Relaxed structures: Fm-3m TiN(100) on P-4m2 InGaP2(100) [zincblende (110)]

8 cells of TiN(100) on 3 of InGaP2(100), with [011] along [001]; the film is strained by −0.1% and −4.6% in the plane and +0.9% along its normal. The learned potential PET-MAD placed the film on the substrate, for up to three pairs of terminations. DFT then relaxed up to 6 Å on each side of the interface, with the rest of the substrate held and the rest of the film rigid, and the same atoms of each slab alone.

The interface (18 Ga, 18 In, 48 N, 36 P and 48 Ti atoms), relaxed in r2SCAN+rVV10:
168
Lattice="0 5.7092 0 -11.954 0 0 0 0 50.4" pbc="T T F"
P -9.967 3.951 7.401
P -5.983 3.951 7.401
P -1.998 3.951 7.401
In -7.976 5.305 7.968
In -3.991 5.305 7.968
In -0.006 5.305 7.968
P -7.969 1.534 9.541
P -3.984 1.534 9.541
P 0.001 1.534 9.541
Ga -9.96 2.845 9.511
Ga -5.975 2.845 9.511
Ga -1.99 2.845 9.511
P -9.962 4.134 11.541
P -5.978 4.134 11.541
P -1.993 4.134 11.541
In -7.968 5.697 11.573
In -3.984 5.697 11.573
In 0.001 5.697 11.573
P -7.969 1.548 13.542
P -3.985 1.548 13.542
P 0 1.548 13.542
Ga -9.962 2.855 13.542
Ga -5.977 2.855 13.542
Ga -1.992 2.855 13.542
In -7.969 0 15.534
In -3.985 0 15.534
In 0 0 15.534
P -9.962 4.161 15.534
P -5.977 4.161 15.534
P -1.992 4.161 15.534
P -7.969 1.548 17.527
P -3.985 1.548 17.527
P 0 1.548 17.527
Ga -9.962 2.855 17.527
Ga -5.977 2.855 17.527
Ga -1.992 2.855 17.527
In -7.969 0 19.519
In -3.985 0 19.519
In 0 0 19.519
P -9.962 4.161 19.519
P -5.977 4.161 19.519
P -1.992 4.161 19.519
P -7.969 1.548 21.511
P -3.985 1.548 21.511
P 0 1.548 21.511
Ga -9.962 2.855 21.511
Ga -5.977 2.855 21.511
Ga -1.992 2.855 21.511
In -7.969 0 23.504
In -3.985 0 23.504
In 0 0 23.504
P -9.962 4.161 23.504
P -5.977 4.161 23.504
P -1.992 4.161 23.504
Ga -9.949 2.817 25.44
Ga -2.01 2.817 25.44
P -7.958 1.518 25.544
P -4.001 1.518 25.544
P -0.003 1.531 25.521
Ga -5.98 2.866 25.502
P -9.945 4.19 27.381
P -2.019 4.191 27.38
P -5.982 4.112 27.523
In -0.005 5.679 27.534
In -7.923 0.012 27.62
In -4.041 0.013 27.62
Ga -9.973 2.526 28.972
Ga -1.994 2.527 28.972
P -0.007 1.498 29.61
P -8.068 1.49 29.683
P -3.9 1.493 29.683
Ga -5.984 3.033 29.678
Ti -8.938 1.055 32.227
Ti -3.038 1.055 32.227
Ti -0.011 1.054 32.237
N -10.455 2.494 32.244
N -1.521 2.494 32.243
N -10.459 5.332 32.209
N -1.517 5.332 32.209
Ti -5.988 3.91 32.275
N -7.47 5.326 32.276
N -4.507 5.327 32.276
Ti -5.989 1.054 32.384
N -7.478 2.494 32.359
N -4.499 2.494 32.359
Ti -8.967 3.915 32.386
Ti -3.01 3.915 32.385
Ti -0.011 3.912 32.368
N -8.975 1.053 34.363
N -5.989 1.054 34.391
N -3.002 1.053 34.363
N -0.012 1.055 34.357
Ti -10.469 2.466 34.393
Ti -7.483 2.484 34.426
Ti -4.495 2.484 34.426
Ti -1.508 2.466 34.393
N -8.983 3.912 34.379
N -5.989 3.912 34.403
N -2.994 3.912 34.379
N -0.012 3.91 34.361
Ti -7.481 5.336 34.427
Ti -4.496 5.336 34.427
Ti -10.472 5.356 34.392
Ti -1.505 5.356 34.392
Ti -8.982 1.053 36.5
Ti -5.989 1.052 36.495
Ti -2.995 1.053 36.5
Ti -0.012 1.056 36.482
N -10.473 2.482 36.544
N -1.504 2.482 36.544
Ti -8.977 3.909 36.49
Ti -5.989 3.907 36.523
Ti -3.001 3.909 36.49
Ti -0.012 3.91 36.474
N -10.473 5.336 36.542
N -1.504 5.336 36.542
N -7.484 2.48 36.564
N -4.493 2.48 36.564
N -7.485 5.336 36.559
N -4.492 5.336 36.559
N -8.976 1.053 38.649
N -5.987 1.053 38.649
N -2.999 1.053 38.649
N -0.01 1.053 38.649
N -8.976 3.908 38.649
N -5.987 3.908 38.649
N -2.999 3.908 38.649
N -0.01 3.908 38.649
Ti -10.471 2.482 38.681
Ti -7.483 2.482 38.681
Ti -4.494 2.482 38.681
Ti -1.506 2.482 38.681
Ti -10.471 5.336 38.681
Ti -7.483 5.336 38.681
Ti -4.494 5.336 38.681
Ti -1.506 5.336 38.681
Ti -8.979 1.053 40.772
Ti -5.991 1.053 40.772
Ti -3.002 1.053 40.772
Ti -0.014 1.053 40.772
N -10.472 2.48 40.795
N -7.483 2.48 40.795
N -4.495 2.48 40.795
N -1.506 2.48 40.795
Ti -8.979 3.907 40.772
Ti -5.991 3.907 40.772
Ti -3.002 3.907 40.772
Ti -0.014 3.907 40.772
N -10.472 5.334 40.795
N -7.483 5.334 40.795
N -4.495 5.334 40.795
N -1.506 5.334 40.795
Ti -10.471 2.48 42.798
Ti -7.483 2.48 42.798
Ti -4.494 2.48 42.798
Ti -1.506 2.48 42.798
Ti -10.471 5.334 42.798
Ti -7.483 5.334 42.798
Ti -4.494 5.334 42.798
Ti -1.506 5.334 42.798
N -8.976 1.054 43.007
N -5.988 1.054 43.007
N -2.999 1.054 43.007
N -0.011 1.054 43.007
N -8.976 3.909 43.007
N -5.988 3.909 43.007
N -2.999 3.909 43.007
N -0.011 3.909 43.007

The strained slab of Fm-3m TiN(100) alone (48 N and 48 Ti atoms), relaxed in r2SCAN+rVV10:
96
Lattice="0 5.7092 0 -11.954 0 0 0 0 24" pbc="T T F"
N -10.472 2.475 6.608
N -7.484 2.475 6.608
N -4.495 2.475 6.608
N -1.507 2.475 6.608
N -10.472 5.329 6.608
N -7.484 5.329 6.608
N -4.495 5.329 6.608
N -1.507 5.329 6.608
Ti -8.978 1.047 6.8
Ti -5.99 1.047 6.8
Ti -3.001 1.047 6.8
Ti -0.013 1.047 6.8
Ti -8.978 3.902 6.8
Ti -5.99 3.902 6.8
Ti -3.001 3.902 6.8
Ti -0.013 3.902 6.8
N -8.978 1.048 8.787
N -5.989 1.048 8.787
N -3.001 1.048 8.787
N -0.012 1.048 8.787
Ti -10.472 2.475 8.833
Ti -7.484 2.475 8.833
Ti -4.495 2.475 8.833
Ti -1.507 2.475 8.833
N -8.978 3.902 8.787
N -5.989 3.902 8.787
N -3.001 3.902 8.787
N -0.012 3.902 8.787
Ti -10.472 5.329 8.833
Ti -7.484 5.329 8.833
Ti -4.495 5.33 8.833
Ti -1.507 5.329 8.833
Ti -8.978 1.048 10.886
Ti -5.989 1.048 10.886
Ti -3.001 1.048 10.886
Ti -0.012 1.048 10.886
Ti -8.978 3.902 10.886
Ti -5.989 3.902 10.886
Ti -3.001 3.902 10.886
Ti -0.012 3.902 10.886
N -10.472 2.475 10.963
N -7.483 2.475 10.963
N -4.495 2.475 10.963
N -1.506 2.475 10.963
N -10.472 5.329 10.963
N -7.483 5.33 10.963
N -4.495 5.33 10.963
N -1.506 5.33 10.963
N -8.977 1.047 13.052
N -5.988 1.047 13.052
N -3 1.047 13.052
N -0.011 1.047 13.052
Ti -10.472 2.476 13.084
Ti -7.484 2.476 13.084
Ti -4.495 2.476 13.084
Ti -1.507 2.476 13.084
N -8.977 3.902 13.052
N -5.988 3.902 13.052
N -3 3.902 13.052
N -0.011 3.902 13.052
Ti -10.472 5.33 13.084
Ti -7.484 5.33 13.084
Ti -4.495 5.33 13.084
Ti -1.507 5.33 13.084
Ti -8.98 1.047 15.176
Ti -5.992 1.047 15.176
Ti -3.003 1.047 15.176
Ti -0.015 1.047 15.176
N -10.473 2.474 15.198
N -7.484 2.474 15.198
N -4.496 2.474 15.198
N -1.507 2.474 15.198
Ti -8.98 3.901 15.176
Ti -5.992 3.901 15.176
Ti -3.003 3.901 15.176
Ti -0.015 3.901 15.176
N -10.473 5.328 15.198
N -7.484 5.328 15.198
N -4.496 5.328 15.198
N -1.507 5.328 15.198
Ti -10.472 2.474 17.202
Ti -7.484 2.474 17.202
Ti -4.495 2.474 17.202
Ti -1.507 2.474 17.202
Ti -10.472 5.328 17.202
Ti -7.484 5.328 17.202
Ti -4.495 5.328 17.202
Ti -1.507 5.328 17.202
N -8.977 1.048 17.41
N -5.989 1.048 17.41
N -3 1.048 17.41
N -0.012 1.048 17.41
N -8.977 3.903 17.41
N -5.989 3.903 17.41
N -3 3.903 17.41
N -0.012 3.903 17.41

The interface (18 Ga, 18 In, 48 N, 36 P and 48 Ti atoms), relaxed in r2SCAN+rVV10:
168
Lattice="0 5.7092 0 -11.954 0 0 0 0 50.4" pbc="T T F"
P -7.974 1.449 7.376
P -3.989 1.449 7.376
P -0.005 1.449 7.376
Ga -9.965 2.497 8.07
Ga -5.981 2.497 8.07
Ga -1.996 2.497 8.07
In -11.952 0.016 9.513
In -7.968 0.016 9.513
In -3.983 0.016 9.513
P -9.962 4.179 9.688
P -5.977 4.179 9.688
P -1.992 4.179 9.688
P -11.952 1.523 11.597
P -7.968 1.523 11.597
P -3.983 1.523 11.597
Ga -9.959 2.837 11.661
Ga -5.975 2.837 11.661
Ga -1.99 2.837 11.661
In -7.969 0 13.62
In -3.985 0 13.62
In 0 0 13.62
P -9.962 4.161 13.62
P -5.977 4.161 13.62
P -1.992 4.161 13.62
P -7.969 1.548 15.612
P -3.985 1.548 15.612
P 0 1.548 15.612
Ga -9.962 2.855 15.612
Ga -5.977 2.855 15.612
Ga -1.992 2.855 15.612
In -7.969 0 17.604
In -3.985 0 17.604
In 0 0 17.604
P -9.962 4.161 17.604
P -5.977 4.161 17.604
P -1.992 4.161 17.604
P -7.969 1.548 19.597
P -3.985 1.548 19.597
P 0 1.548 19.597
Ga -9.962 2.855 19.597
Ga -5.977 2.855 19.597
Ga -1.992 2.855 19.597
In -7.969 0 21.589
In -3.985 0 21.589
In 0 0 21.589
P -9.962 4.161 21.589
P -5.977 4.161 21.589
P -1.992 4.161 21.589
P -7.969 1.548 23.581
P -3.985 1.548 23.581
P 0 1.548 23.581
Ga -9.962 2.855 23.581
Ga -5.977 2.855 23.581
Ga -1.992 2.855 23.581
P -9.959 4.143 25.58
P -5.98 4.143 25.58
P -1.992 4.151 25.573
In -11.944 5.694 25.559
In -7.97 5.701 25.575
In -3.995 5.694 25.559
P -7.969 1.523 27.564
P -11.943 1.569 27.559
P -3.997 1.569 27.558
Ga -1.993 2.824 27.551
Ga -9.928 2.861 27.603
Ga -6.011 2.861 27.603
In -11.924 5.425 29.209
In -4.016 5.427 29.212
P -9.929 4.042 29.639
P -6.01 4.042 29.638
P -1.993 4.04 29.585
In -7.969 0.099 29.667
N -3.499 2.31 32.244
N -0.481 2.31 32.243
Ti -1.991 3.729 32.249
N -3.501 5.183 32.237
N -0.479 5.183 32.237
N -9.449 2.307 32.328
N -6.485 2.307 32.328
Ti -10.908 3.742 32.262
Ti -5.027 3.742 32.263
Ti -10.94 0.898 32.416
Ti -7.967 0.903 32.361
Ti -4.994 0.898 32.416
Ti -1.99 0.888 32.388
Ti -7.967 3.749 32.392
N -9.461 5.181 32.383
N -6.473 5.181 32.383
N -10.963 0.891 34.407
N -7.967 0.891 34.445
N -4.972 0.891 34.407
N -1.99 0.888 34.382
Ti -3.482 2.333 34.415
Ti -0.499 2.333 34.414
N -10.955 3.743 34.387
N -7.967 3.744 34.416
N -4.979 3.743 34.387
N -1.99 3.744 34.378
Ti -3.485 5.156 34.417
Ti -0.495 5.156 34.418
Ti -9.459 2.317 34.468
Ti -6.476 2.317 34.468
Ti -9.461 5.172 34.457
Ti -6.473 5.172 34.457
Ti -10.957 0.888 36.522
Ti -4.978 0.888 36.523
Ti -1.99 0.889 36.5
Ti -10.962 3.742 36.526
Ti -7.967 3.74 36.527
Ti -4.972 3.741 36.526
Ti -1.99 3.744 36.504
Ti -7.967 0.884 36.555
N -9.464 2.315 36.594
N -6.47 2.315 36.594
N -3.482 2.316 36.569
N -0.498 2.316 36.569
N -9.464 5.167 36.595
N -6.47 5.167 36.595
N -3.481 5.169 36.568
N -0.499 5.169 36.568
N -10.954 0.887 38.678
N -7.966 0.887 38.678
N -4.977 0.887 38.678
N -1.989 0.887 38.678
Ti -9.461 2.315 38.71
Ti -6.473 2.315 38.71
Ti -3.484 2.315 38.71
Ti -0.496 2.315 38.71
N -10.954 3.741 38.678
N -7.966 3.741 38.678
N -4.977 3.741 38.678
N -1.989 3.741 38.678
Ti -9.461 5.17 38.71
Ti -6.473 5.17 38.71
Ti -3.484 5.17 38.71
Ti -0.496 5.17 38.71
Ti -10.958 0.886 40.802
Ti -7.969 0.886 40.802
Ti -4.981 0.886 40.802
Ti -1.992 0.886 40.802
N -9.462 2.313 40.824
N -6.473 2.313 40.824
N -3.485 2.313 40.824
N -0.496 2.313 40.824
Ti -10.958 3.741 40.802
Ti -7.969 3.741 40.802
Ti -4.981 3.741 40.802
Ti -1.992 3.741 40.802
N -9.462 5.168 40.824
N -6.473 5.168 40.824
N -3.485 5.168 40.824
N -0.496 5.168 40.824
Ti -9.461 2.313 42.828
Ti -6.473 2.313 42.828
Ti -3.484 2.313 42.828
Ti -0.496 2.313 42.828
Ti -9.461 5.168 42.828
Ti -6.473 5.168 42.828
Ti -3.484 5.168 42.828
Ti -0.496 5.168 42.828
N -10.955 0.888 43.036
N -7.966 0.888 43.036
N -4.978 0.888 43.036
N -1.989 0.888 43.036
N -10.955 3.742 43.036
N -7.966 3.742 43.036
N -4.978 3.742 43.036
N -1.989 3.742 43.036
